Relaxed structures from a DFT study of an O vacancy in amorphous In-Ga oxide (In:Ga = 1:5)

They can include metastable forms and reference structures, such as a clean host or a free molecule. Learned potentials proposed many of the starting structures, and made any amorphous part.

A periodic cell (Ga60In12O107, charge +2), relaxed in r2SCAN:
179
Lattice="13.0567 0 0 0 13.0567 0 0 0 13.0567" pbc="T T T"
O 7.226 12.806 0.005
Ga 11.345 0.95 0.092
O 12.501 10.205 0.139
O 9.268 11.13 0.116
O 12.507 2.393 0.216
Ga 9.607 5.284 0.379
In 1.037 11.513 0.443
O 6.001 5.44 0.593
In 7.129 10.633 0.568
O 1.721 0.447 0.664
Ga 12.18 4.112 0.789
Ga 6.288 1.038 0.91
O 4.502 0.317 0.969
O 0.016 7.289 0.976
O 9.943 8.423 1.074
Ga 2.34 3.964 1.182
O 3.214 5.536 1.252
O 10.945 0.029 1.646
O 0.641 4.652 1.615
Ga 2.994 8.559 1.621
O 10.631 4.318 1.74
In 11.874 8.968 1.659
O 2.207 10.195 1.775
Ga 9.733 11.643 1.831
Ga 2.992 0.978 1.865
O 8.641 6.088 1.853
O 4.626 7.706 1.981
O 7.251 9.115 2.021
Ga 6.657 5.505 2.33
Ga 8.648 7.899 2.344
O 3.003 2.723 2.372
Ga 0.745 6.395 2.436
O 8.081 11.833 2.527
O 0.296 11.751 2.635
O 6.655 1.434 2.66
O 7.54 3.95 2.8
O 2.208 7.455 2.863
O 10.767 10.496 2.874
Ga 3.664 6.144 3.05
Ga 5.863 8.486 3.089
Ga 11.982 12.788 3.207
O 5.076 4.704 3.26
Ga 1.153 10.274 3.329
In 9.464 4.41 3.396
O 13.003 8.84 3.396
O 2.715 0.261 3.587
O 6.984 7.002 3.569
Ga 7.299 12.997 3.642
Ga 6.188 3.071 3.714
O 12.783 1.36 3.761
O 2.299 4.926 3.757
O 12.943 6.162 4.051
O 9.318 8.199 4.066
O 5.704 12.191 4.085
Ga 3.385 3.473 4.218
O 4.91 9.495 4.24
Ga 4.335 0.278 4.526
O 4.694 2.093 4.492
Ga 10.393 9.665 4.5
O 10.741 13.042 4.54
Ga 1.342 1.057 4.632
O 9.705 2.686 4.59
O 4.096 7.033 4.698
Ga 0.758 4.545 4.83
O 2.247 10.208 4.755
Ga 11.413 2.01 4.933
O 12.065 3.842 4.994
O 1.822 2.761 5.121
O 9.473 5.574 5.141
Ga 12.898 7.758 5.079
Ga 8.157 6.957 5.164
Ga 3.215 8.628 5.169
O 7.905 0.57 5.282
O 6.815 3.32 5.464
Ga 5.238 10.795 5.498
O 11.828 9.252 5.628
O 9.452 10.732 5.659
Ga 8.333 2.349 5.777
O 4.163 4.317 5.863
O 1.555 7.799 5.858
O 1.006 12.924 5.996
Ga 11.07 5.068 6.101
Ga 4.761 6.031 6.085
O 4.159 12.318 6.054
O 6.558 6.366 6.231
Ga 10.239 12.417 6.205
O 12.001 6.64 6.511
O 6.781 10.822 6.518
O 1.419 4.848 6.57
In 2.334 11.305 6.597
O 11.34 1.333 6.707
Ga 5.219 3.052 6.743
O 3.996 9.595 6.67
O 8.341 8.015 6.766
Ga 8.313 9.863 6.826
Ga 1.864 6.529 7.145
In 6.991 12.934 7.069
O 3.595 2.148 7.242
Ga 2.114 3.266 7.318
Ga 12.209 10.035 7.294
O 11.637 11.791 7.262
Ga 12.903 0.372 7.389
O 3.672 6.763 7.495
O 6.324 1.8 7.605
O 8.859 2.538 7.555
O 9.012 12.746 7.621
O 11.149 4.272 7.707
O 0.922 10.165 7.683
O 0.687 2.179 7.757
Ga 7.334 6.741 7.891
Ga 10.665 2.578 8.079
O 5.694 4.137 8.32
O 8.127 5.137 8.38
Ga 12.055 6.928 8.358
O 11.441 8.719 8.443
Ga 7.392 3.247 8.536
In 4.286 8.593 8.493
O 9.016 10.139 8.539
O 2.898 12.015 8.524
In 4.026 0.638 8.568
O 5.713 12.46 8.589
O 0.824 6.635 8.695
O 5.833 7.061 9.08
O 0.31 12.954 9.104
O 2.442 4.085 9.16
Ga 9.24 11.854 9.188
Ga 9.851 8.718 9.414
O 11.479 1.75 9.534
Ga 0.183 2.342 9.513
O 8.246 7.727 9.608
In 1.578 10.901 9.596
Ga 5.405 5.248 9.748
O 10.919 6.355 9.704
O 2.888 9.236 9.864
O 5.702 9.764 9.911
Ga 1.352 5.369 9.956
Ga 6.108 11.554 10.09
O 4.353 2.018 10.164
O 13.004 4.143 10.161
O 7.512 2.228 10.28
O 9.874 3.828 10.349
In 8.8 5.711 10.251
Ga 12.116 12.643 10.38
O 12.82 10.875 10.519
O 7.857 12.015 10.45
O 10.344 12.23 10.565
O 1.535 1.864 10.669
Ga 11.425 4.824 10.662
Ga 6.646 8.292 10.681
Ga 3.047 3.198 10.793
O 6.875 5.006 10.879
Ga 5.891 1.539 11.014
O 4.272 4.693 11.104
O 10.361 9.142 11.141
O 0.022 8.02 11.159
O 5.218 12.8 11.2
Ga 8.991 2.651 11.428
Ga 12.159 9.506 11.485
O 1.87 5.87 11.631
O 5.108 7.686 11.564
In 3.858 9.395 11.681
O 2.653 11.317 12.028
Ga 8.856 12.51 11.981
O 12.67 0.135 12.112
O 9.106 6.555 12.146
O 7.603 9.107 12.081
O 9.688 1.162 12.302
Ga 1.039 1.643 12.439
Ga 1.007 7.278 12.431
Ga 9.252 8.378 12.414
Ga 6.714 4.206 12.54
O 11.354 5.053 12.49
In 4.145 6.198 12.619
Ga 4.221 12.15 12.647
O 6.073 2.401 12.679
O 2.39 3.028 12.662
O 8.521 3.824 12.817
O 2.7 8.083 12.914
O 5.104 10.558 13.001

A periodic cell (Ga60In12O107, charge +2), relaxed in HSE06:
179
Lattice="13.0567 0 0 0 13.0567 0 0 0 13.0567" pbc="T T T"
O 7.223 12.796 0.012
Ga 11.332 0.951 0.095
O 9.264 11.144 0.12
O 12.494 2.388 0.244
O 12.53 10.209 0.151
Ga 9.603 5.282 0.383
In 1.076 11.493 0.475
O 6.003 5.438 0.591
In 7.144 10.621 0.565
O 1.707 0.439 0.664
Ga 12.171 4.107 0.805
Ga 6.289 1.034 0.91
O 4.5 0.321 0.966
O 0.012 7.3 0.971
O 9.953 8.417 1.073
Ga 2.339 3.971 1.177
O 3.233 5.53 1.236
O 10.947 0.024 1.648
O 0.641 4.663 1.602
Ga 2.989 8.539 1.625
In 11.875 8.976 1.655
O 10.626 4.335 1.756
O 8.628 6.094 1.844
O 2.212 10.175 1.798
Ga 9.731 11.646 1.837
Ga 2.984 0.984 1.852
O 4.622 7.714 1.998
O 7.253 9.116 2.023
Ga 6.655 5.509 2.329
Ga 8.649 7.899 2.338
O 2.994 2.723 2.36
Ga 0.727 6.396 2.428
O 8.087 11.842 2.533
O 6.659 1.435 2.654
O 0.295 11.735 2.654
O 7.534 3.956 2.801
O 2.2 7.426 2.844
O 10.756 10.483 2.869
Ga 3.659 6.132 3.048
Ga 5.866 8.489 3.092
Ga 11.984 12.788 3.206
O 5.08 4.708 3.251
Ga 1.152 10.258 3.342
In 9.447 4.395 3.394
O 13 8.831 3.389
O 2.713 0.27 3.576
O 6.979 7.003 3.568
Ga 7.295 13.002 3.642
Ga 6.181 3.075 3.711
O 12.781 1.352 3.769
O 2.306 4.907 3.754
O 12.955 6.156 4.052
O 9.308 8.196 4.061
O 5.707 12.194 4.09
Ga 3.382 3.457 4.221
O 4.937 9.482 4.273
Ga 4.332 0.271 4.511
O 4.689 2.085 4.469
Ga 10.385 9.653 4.494
O 10.746 13.032 4.541
Ga 1.342 1.054 4.63
O 9.708 2.69 4.599
O 4.078 7.029 4.698
Ga 0.77 4.54 4.832
O 2.249 10.192 4.765
Ga 11.416 2.014 4.931
O 12.076 3.842 4.99
O 1.826 2.751 5.12
O 9.474 5.579 5.116
Ga 12.905 7.75 5.076
Ga 8.149 6.955 5.157
Ga 3.227 8.626 5.198
O 7.894 0.571 5.284
O 6.812 3.308 5.453
Ga 5.244 10.8 5.507
O 11.826 9.24 5.614
O 9.451 10.713 5.66
Ga 8.327 2.344 5.777
O 4.181 4.309 5.857
O 1.554 7.794 5.863
O 4.141 12.302 6.03
O 1.009 12.93 5.998
Ga 11.071 5.073 6.075
Ga 4.757 6.029 6.074
O 6.554 6.352 6.226
Ga 10.239 12.396 6.194
O 12 6.637 6.502
O 6.783 10.841 6.532
O 1.443 4.842 6.565
In 2.328 11.311 6.586
O 11.355 1.341 6.697
O 4.001 9.593 6.69
Ga 5.228 3.058 6.756
O 8.305 8.02 6.758
Ga 8.306 9.866 6.834
Ga 1.865 6.526 7.145
In 6.999 12.945 7.08
O 11.639 11.78 7.239
O 3.607 2.156 7.264
Ga 2.117 3.263 7.334
Ga 12.201 10.026 7.276
Ga 12.901 0.378 7.386
O 8.865 2.546 7.549
O 3.671 6.774 7.484
O 6.353 1.812 7.591
O 9.015 12.732 7.611
O 11.13 4.286 7.68
O 0.915 10.168 7.663
O 0.694 2.18 7.769
Ga 7.321 6.737 7.883
Ga 10.674 2.59 8.052
O 5.702 4.127 8.337
Ga 12.045 6.916 8.347
O 8.113 5.145 8.395
O 11.436 8.71 8.428
Ga 7.402 3.245 8.537
In 4.295 8.588 8.5
O 9.028 10.138 8.54
O 2.866 12.033 8.511
In 3.999 0.639 8.584
O 5.701 12.492 8.589
O 0.814 6.625 8.684
O 5.833 7.059 9.074
O 0.282 12.952 9.095
O 2.422 4.081 9.175
Ga 9.247 11.853 9.184
Ga 9.859 8.719 9.42
O 11.469 1.785 9.514
Ga 0.169 2.36 9.515
O 8.249 7.736 9.62
In 1.569 10.879 9.559
O 10.916 6.356 9.702
Ga 5.419 5.247 9.754
O 2.919 9.268 9.864
O 5.726 9.774 9.895
Ga 1.337 5.373 9.958
Ga 6.111 11.566 10.077
O 4.328 2.005 10.182
O 12.985 4.16 10.158
O 7.502 2.24 10.285
In 8.791 5.721 10.252
O 9.857 3.851 10.374
O 7.861 12.022 10.438
Ga 12.124 12.635 10.39
O 12.853 10.883 10.54
O 10.349 12.234 10.555
O 1.505 1.879 10.68
Ga 11.412 4.833 10.676
Ga 6.654 8.313 10.686
Ga 3.031 3.201 10.802
O 6.877 5.012 10.893
Ga 5.88 1.549 11.013
O 4.266 4.704 11.095
O 10.385 9.134 11.145
O 0.048 8.042 11.166
O 5.231 12.805 11.2
Ga 8.981 2.658 11.432
Ga 12.179 9.515 11.496
O 1.861 5.876 11.624
O 5.11 7.7 11.56
In 3.857 9.397 11.694
Ga 8.847 12.513 11.978
O 12.649 0.163 12.104
O 9.124 6.55 12.142
O 7.622 9.1 12.089
O 2.683 11.304 12.077
O 9.679 1.163 12.296
Ga 1.018 1.64 12.445
Ga 1.014 7.279 12.434
Ga 9.269 8.367 12.41
Ga 6.719 4.203 12.547
O 11.349 5.04 12.504
In 4.163 6.197 12.611
O 6.08 2.397 12.679
O 2.375 3.027 12.663
Ga 4.252 12.144 12.652
O 8.519 3.82 12.829
O 2.708 8.083 12.916
O 5.136 10.554 12.982

A periodic cell (Ga60In12O107, charge +2), relaxed in r2SCAN:
179
Lattice="13.0567 0 0 0 13.0567 0 0 0 13.0567" pbc="T T T"
Ga 11.394 1.109 0.082
O 5.148 10.643 0.071
O 12.49 10.286 0.232
O 12.637 2.452 0.286
Ga 9.61 5.283 0.347
In 1.027 11.608 0.429
O 6.072 5.577 0.518
O 1.82 0.491 0.57
Ga 12.198 4.168 0.731
O 12.885 7.44 0.829
In 7.125 10.577 0.776
Ga 6.265 1.325 0.908
O 9.919 8.668 0.941
O 4.563 0.423 0.954
Ga 2.34 4.018 1.168
O 3.327 5.523 1.204
O 0.66 4.817 1.473
Ga 2.971 8.757 1.507
O 10.825 0.345 1.629
O 10.689 4.479 1.75
Ga 9.658 11.922 1.654
Ga 3.014 1.038 1.827
O 4.542 7.834 1.783
O 2.278 10.399 1.753
O 8.678 6.21 1.859
In 11.655 9.242 1.906
Ga 6.834 5.563 2.182
O 3.022 2.773 2.331
Ga 0.557 6.561 2.266
Ga 8.846 8.007 2.313
O 7.35 9.121 2.327
O 7.914 12.017 2.253
O 6.734 1.559 2.632
O 2.079 7.567 2.624
O 0.334 11.922 2.584
O 10.789 11.021 2.745
O 7.665 4.073 2.916
Ga 3.45 6.325 2.896
Ga 5.79 8.391 3.029
Ga 11.816 12.694 3.157
Ga 1.195 10.464 3.283
O 5.134 4.593 3.353
O 0.019 9.016 3.382
O 2.677 0.317 3.528
In 9.61 4.514 3.483
O 6.559 6.792 3.536
O 10.232 8.249 3.497
O 2.343 4.945 3.649
Ga 7.168 13.017 3.555
O 12.723 1.355 3.706
Ga 6.306 3.079 3.731
O 5.527 12.232 3.782
O 12.991 6.236 3.948
O 4.739 9.471 4.051
Ga 3.496 3.547 4.18
Ga 4.286 0.372 4.453
Ga 1.29 1.129 4.533
O 4.76 2.124 4.467
O 10.73 0.086 4.621
O 9.748 2.724 4.614
O 4.021 7.023 4.559
Ga 0.853 4.563 4.721
O 2.214 10.268 4.738
Ga 11.435 1.983 4.932
Ga 5.389 5.801 4.919
Ga 12.961 7.878 4.937
O 12.19 3.843 5.011
O 1.902 2.801 5.056
Ga 3.203 8.644 5.149
Ga 10.161 9.159 5.055
O 7.764 0.59 5.178
Ga 5.108 10.854 5.176
O 9.803 5.501 5.325
O 6.88 3.269 5.536
O 9.34 10.669 5.665
Ga 8.406 2.266 5.766
O 4.336 4.465 5.786
O 11.876 9.236 5.752
O 1.596 7.845 5.86
O 0.975 12.991 5.925
O 6.749 10.891 5.996
O 4.205 12.402 5.962
O 6.672 6.294 6.119
O 8.881 8.219 6.089
Ga 10.176 12.248 6.108
Ga 8.537 6.41 6.242
Ga 11.418 5.053 6.251
O 12.334 6.652 6.45
O 1.494 4.883 6.518
O 3.942 9.768 6.514
In 2.314 11.405 6.525
Ga 5.295 3.176 6.711
O 11.408 1.469 6.759
Ga 7.96 9.707 6.793
In 6.903 12.728 6.912
Ga 1.042 6.554 7.056
Ga 12.899 0.429 7.324
O 3.711 2.296 7.254
Ga 2.187 3.324 7.287
O 11.575 11.834 7.281
Ga 12.237 10.101 7.358
O 8.952 12.833 7.461
O 8.833 2.548 7.588
O 6.18 1.459 7.684
O 0.781 2.235 7.731
O 6.54 8.808 7.692
O 0.934 10.31 7.741
O 11.189 4.297 7.859
Ga 6.531 6.978 7.854
Ga 10.682 2.591 8.123
O 8.264 6.215 8.069
O 6.063 3.967 8.295
In 4.782 9.779 8.389
O 8.893 10.251 8.433
O 2.878 12.265 8.392
In 4.215 0.711 8.535
O 5.629 11.911 8.456
Ga 7.306 2.644 8.645
O 11.42 8.897 8.634
O 0.86 6.714 8.881
O 5.142 6.656 8.92
Ga 9.273 11.971 9.023
O 0.298 0.011 9.065
O 2.59 4.107 9.19
Ga 9.699 8.974 9.444
Ga 0.301 2.306 9.487
Ga 12.35 7.529 9.484
O 11.537 1.833 9.616
In 1.635 11.163 9.597
Ga 5.382 5.036 9.685
O 3.134 9.665 9.684
O 10.989 6.389 9.882
Ga 1.467 5.317 9.995
In 8.804 5.901 10.065
O 8.22 7.986 10.062
O 4.574 2.063 10.168
O 9.735 3.916 10.161
O 0.041 4.11 10.176
Ga 6.199 11.704 10.192
O 5.806 9.938 10.336
O 7.889 12.306 10.274
O 7.545 2.131 10.403
O 10.347 12.282 10.443
Ga 12.092 12.8 10.354
Ga 11.412 4.687 10.491
O 1.668 1.827 10.643
O 12.891 11.046 10.593
O 6.966 5.028 10.712
Ga 3.176 3.137 10.825
Ga 6.685 8.445 11.024
O 13.013 8.242 11.087
O 5.077 12.803 11.143
O 4.37 4.633 11.189
O 10.351 9.289 11.161
Ga 5.973 1.469 11.292
Ga 9.014 2.806 11.426
O 1.868 6.021 11.629
O 5.091 7.763 11.58
In 3.875 9.506 11.6
Ga 12.08 9.784 11.586
Ga 8.818 12.794 11.833
O 2.676 11.365 12.039
O 12.679 0.252 12.087
O 9.136 6.524 12.122
O 9.827 1.324 12.159
Ga 9.279 8.332 12.34
Ga 1.091 1.702 12.408
Ga 6.665 4.334 12.406
O 11.249 4.803 12.358
Ga 0.953 7.413 12.408
O 7.598 9.061 12.473
O 7.161 0.453 12.611
O 2.386 3.112 12.626
In 4.141 6.266 12.569
Ga 4.222 12.187 12.71
O 5.82 2.687 12.75
O 8.45 3.862 12.839
O 2.593 8.284 12.804
O 9.055 11.431 13.04

A periodic cell (Ga60In12O107, charge +2), relaxed in HSE06:
179
Lattice="13.0567 0 0 0 13.0567 0 0 0 13.0567" pbc="T T T"
Ga 11.382 1.117 0.069
O 5.203 10.646 0.077
O 12.531 10.282 0.242
O 12.616 2.46 0.287
Ga 9.601 5.285 0.356
O 6.066 5.57 0.521
In 1.074 11.587 0.466
O 1.789 0.495 0.578
Ga 12.185 4.163 0.762
O 12.901 7.436 0.822
In 7.153 10.563 0.789
Ga 6.262 1.342 0.905
O 9.941 8.647 0.941
O 4.562 0.439 0.958
Ga 2.341 4.029 1.151
O 3.323 5.538 1.183
O 0.659 4.811 1.472
Ga 2.965 8.741 1.505
O 10.827 0.356 1.62
Ga 9.656 11.945 1.649
Ga 3.001 1.054 1.808
O 10.671 4.478 1.769
O 4.535 7.837 1.805
O 2.288 10.381 1.785
O 8.663 6.213 1.851
In 11.656 9.258 1.907
Ga 6.826 5.565 2.186
O 3.02 2.784 2.31
Ga 0.556 6.553 2.258
Ga 8.853 8.003 2.307
O 7.351 9.107 2.324
O 7.921 12.013 2.26
O 6.738 1.563 2.627
O 2.072 7.556 2.614
O 0.34 11.904 2.603
O 10.797 11.033 2.713
O 7.657 4.079 2.926
Ga 3.445 6.327 2.89
Ga 5.79 8.392 3.036
Ga 11.821 12.692 3.147
O 5.134 4.591 3.349
Ga 1.194 10.444 3.299
O 0.008 9.009 3.383
O 2.679 0.335 3.511
In 9.592 4.493 3.49
O 6.543 6.788 3.535
O 10.217 8.262 3.499
Ga 7.169 13.022 3.549
O 2.348 4.944 3.644
O 12.721 1.343 3.708
Ga 6.297 3.079 3.733
O 5.539 12.232 3.79
O 13.001 6.229 3.94
O 4.762 9.461 4.084
Ga 3.495 3.545 4.168
Ga 4.285 0.366 4.432
O 4.751 2.118 4.444
Ga 1.292 1.129 4.524
O 10.732 0.072 4.614
O 9.747 2.717 4.622
O 4.011 7.023 4.557
Ga 0.859 4.557 4.717
O 2.214 10.252 4.75
Ga 11.434 1.974 4.923
Ga 5.38 5.805 4.912
Ga 12.967 7.863 4.931
O 1.9 2.801 5.037
O 12.193 3.839 4.996
Ga 10.15 9.127 5.075
O 7.76 0.581 5.177
Ga 3.211 8.642 5.171
Ga 5.115 10.856 5.187
O 9.783 5.499 5.316
O 6.872 3.245 5.537
O 9.335 10.643 5.668
Ga 8.401 2.251 5.765
O 4.343 4.458 5.772
O 11.867 9.204 5.755
O 1.596 7.833 5.862
O 4.189 12.393 5.935
O 0.989 13.005 5.925
O 6.743 10.89 6.03
O 6.663 6.292 6.118
O 8.871 8.204 6.114
Ga 10.177 12.222 6.092
Ga 11.41 5.046 6.222
Ga 8.525 6.396 6.259
O 12.34 6.631 6.43
O 1.5 4.874 6.514
O 3.942 9.772 6.53
In 2.316 11.414 6.51
O 11.425 1.471 6.744
Ga 5.292 3.183 6.71
Ga 7.958 9.698 6.813
In 6.915 12.726 6.919
Ga 1.037 6.542 7.049
O 11.581 11.818 7.248
Ga 12.909 0.439 7.32
O 3.713 2.307 7.259
Ga 2.185 3.325 7.298
Ga 12.238 10.093 7.341
O 8.957 12.81 7.451
O 8.829 2.521 7.585
O 6.175 1.44 7.683
O 0.783 2.239 7.746
O 6.528 8.808 7.711
O 0.936 10.309 7.712
O 11.15 4.297 7.82
Ga 6.505 6.979 7.848
Ga 10.689 2.59 8.096
O 8.232 6.211 8.082
O 6.06 3.944 8.3
In 4.785 9.808 8.394
O 8.902 10.245 8.445
O 2.878 12.274 8.374
In 4.209 0.715 8.524
O 5.629 11.919 8.464
Ga 7.303 2.624 8.634
O 11.431 8.902 8.638
O 5.124 6.624 8.905
O 0.851 6.715 8.87
Ga 9.278 11.969 9.021
O 0.288 13.03 9.041
O 2.56 4.101 9.197
Ga 0.28 2.361 9.489
Ga 12.351 7.533 9.489
Ga 9.717 8.982 9.462
In 1.619 11.161 9.545
O 11.54 1.843 9.584
Ga 5.389 5.024 9.685
O 3.15 9.713 9.698
O 10.983 6.404 9.889
Ga 1.461 5.332 9.993
In 8.793 5.91 10.067
O 8.237 7.997 10.081
O 4.544 2.037 10.174
O 9.735 3.943 10.192
O 0.015 4.151 10.173
Ga 6.205 11.712 10.195
O 5.816 9.948 10.341
O 7.896 12.31 10.27
Ga 12.105 12.798 10.349
O 7.532 2.143 10.398
O 10.359 12.29 10.425
Ga 11.397 4.721 10.54
O 1.626 1.849 10.643
O 12.93 11.056 10.62
O 6.962 5.033 10.72
Ga 3.157 3.131 10.822
Ga 6.697 8.467 11.042
O 13.024 8.24 11.085
O 4.36 4.628 11.174
O 10.382 9.288 11.172
O 5.102 12.805 11.163
Ga 5.964 1.479 11.291
Ga 8.998 2.813 11.423
O 1.88 6.036 11.615
O 5.098 7.778 11.592
In 3.881 9.518 11.607
Ga 12.112 9.787 11.596
Ga 8.808 12.808 11.83
O 12.659 0.286 12.066
O 9.819 1.332 12.144
O 9.143 6.52 12.12
O 2.724 11.355 12.111
Ga 9.302 8.323 12.337
Ga 1.066 1.7 12.407
Ga 6.669 4.338 12.411
O 11.252 4.827 12.395
Ga 0.967 7.418 12.407
In 4.151 6.258 12.547
O 7.628 9.061 12.48
O 7.168 0.486 12.611
O 2.373 3.107 12.619
O 5.818 2.696 12.744
Ga 4.271 12.18 12.733
O 8.447 3.864 12.842
O 2.598 8.299 12.799
O 9.046 11.455 13.042

A periodic cell (Ga60In12O107), relaxed in r2SCAN:
179
Lattice="13.0567 0 0 0 13.0567 0 0 0 13.0567" pbc="T T T"
Ga 11.403 1.083 0.04
O 5.208 10.654 0.042
O 12.57 10.268 0.194
O 12.605 2.469 0.278
Ga 9.628 5.303 0.415
O 1.756 0.496 0.598
O 6.105 5.558 0.586
In 7.166 10.402 0.62
In 1.153 11.501 0.611
Ga 6.321 1.319 0.778
O 4.598 0.461 0.879
Ga 12.194 4.144 0.869
O 12.865 7.457 0.989
O 9.913 8.71 0.963
Ga 2.328 4.019 1.173
O 3.374 5.476 1.219
Ga 9.634 11.863 1.522
O 10.807 0.291 1.572
O 0.667 4.805 1.58
Ga 3.047 1.068 1.737
Ga 2.97 8.791 1.67
O 8.685 6.194 1.847
O 10.686 4.444 1.865
O 4.539 7.804 1.851
In 11.758 9.257 1.916
O 2.372 10.436 2.082
O 7.887 11.936 2.131
Ga 6.883 5.501 2.244
O 7.32 9.014 2.245
O 3.06 2.782 2.308
Ga 8.874 7.981 2.326
Ga 0.55 6.549 2.39
O 6.737 1.509 2.529
O 0.299 11.855 2.624
O 2.089 7.512 2.685
O 10.738 10.977 2.655
O 7.742 3.999 2.928
Ga 3.468 6.291 2.884
Ga 5.824 8.286 3.084
Ga 11.761 12.611 3.119
O 5.234 4.51 3.346
O 2.662 0.347 3.434
Ga 7.126 12.937 3.427
O 0.076 9.071 3.497
In 9.634 4.47 3.611
O 6.676 6.72 3.639
O 10.16 8.09 3.606
O 12.645 1.323 3.655
Ga 6.367 2.982 3.721
O 2.379 4.948 3.685
Ga 1.258 10.591 3.656
O 5.477 12.157 3.677
O 12.995 6.239 4.097
Ga 3.506 3.505 4.175
O 4.795 9.305 4.214
Ga 4.272 0.342 4.362
Ga 1.266 1.182 4.399
O 4.787 2.075 4.424
O 4.171 6.847 4.505
O 9.776 2.614 4.642
O 10.787 12.967 4.69
Ga 0.892 4.572 4.806
Ga 5.491 5.62 4.934
O 7.687 0.577 5.039
Ga 11.443 1.888 4.964
O 1.855 2.829 4.956
O 12.197 3.841 5.048
Ga 13.004 7.896 5.026
Ga 5.077 10.86 5.147
Ga 10.023 8.78 5.266
O 6.939 3.282 5.534
O 9.674 5.406 5.494
Ga 3.539 8.279 5.503
O 9.192 10.372 5.635
Ga 8.399 2.166 5.772
O 4.373 4.335 5.789
O 1.661 7.904 5.798
O 11.77 9.116 5.787
O 1.04 0.171 5.938
O 4.141 12.409 5.866
O 6.705 10.918 5.982
Ga 10.031 11.983 6.018
In 2.082 11.343 6.136
Ga 11.383 4.998 6.291
O 6.509 6.235 6.367
O 3.735 9.922 6.381
O 8.787 7.963 6.49
O 1.614 4.986 6.553
Ga 8.361 6.13 6.619
O 12.189 6.629 6.663
O 11.529 1.456 6.786
Ga 5.284 3.03 6.76
Ga 7.791 9.621 6.886
In 6.833 12.784 6.854
Ga 1.958 6.689 7.174
O 3.758 7.247 7.177
O 3.586 2.304 7.311
O 8.868 12.78 7.284
Ga 0.135 0.824 7.374
Ga 12.081 10.035 7.385
O 6.037 1.474 7.53
Ga 2.274 3.528 7.489
O 0.801 10.302 7.526
O 11.076 11.548 7.53
O 8.894 2.457 7.573
Ga 5.562 7.212 7.636
O 6.146 8.934 7.563
O 0.796 2.508 7.88
O 11.315 4.224 7.907
Ga 10.723 2.547 8.121
O 8.371 5.152 8.195
O 2.961 12.03 8.231
In 4.464 10.179 8.334
O 5.896 3.976 8.359
In 4.178 0.657 8.477
Ga 12.142 7.044 8.484
O 8.741 10.18 8.478
O 5.639 11.994 8.455
Ga 7.647 3.383 8.624
O 11.365 8.752 8.55
O 0.961 6.759 8.758
Ga 9.445 11.895 8.798
O 0.334 12.948 8.909
O 2.579 4.289 9.284
O 5.685 6.836 9.398
Ga 9.716 8.926 9.423
In 1.487 11.08 9.373
O 11.636 1.822 9.605
Ga 0.241 2.642 9.616
O 10.978 6.396 9.749
O 2.986 9.646 9.73
Ga 5.495 5.06 9.809
O 8.231 7.862 9.789
Ga 1.482 5.57 10.103
In 8.826 5.893 10.102
Ga 6.304 11.631 10.149
O 7.956 12.3 10.11
O 4.486 2.015 10.17
O 7.604 2.313 10.248
O 5.711 9.906 10.22
O 9.865 3.932 10.333
O 0.052 4.354 10.337
O 10.37 12.369 10.31
Ga 12.135 12.842 10.255
O 12.823 11.031 10.493
O 1.611 1.929 10.618
Ga 11.419 4.892 10.712
Ga 6.562 8.273 10.693
O 7.058 4.928 10.808
Ga 3.184 3.179 10.851
Ga 6.056 1.524 11.112
O 13.051 8.149 11.149
O 10.357 9.304 11.13
O 5.186 12.783 11.083
O 4.38 4.669 11.22
Ga 8.998 2.781 11.455
Ga 12.167 9.678 11.51
In 3.831 9.537 11.63
Ga 8.893 12.758 11.648
O 5.065 7.853 11.747
O 1.967 6.141 11.755
O 12.685 0.324 11.984
O 9.856 1.298 12.113
O 9.206 6.534 12.12
O 7.584 8.986 12.173
O 2.74 11.382 12.185
Ga 9.299 8.358 12.325
O 7.264 0.572 12.438
Ga 1.064 1.672 12.389
Ga 6.729 4.307 12.51
O 11.331 4.99 12.546
Ga 0.943 7.53 12.522
O 2.37 3.1 12.64
In 4.148 6.3 12.616
O 5.832 2.69 12.662
Ga 4.33 12.206 12.651
O 8.514 3.835 12.922
O 9.032 11.4 12.904
O 2.539 8.446 12.964
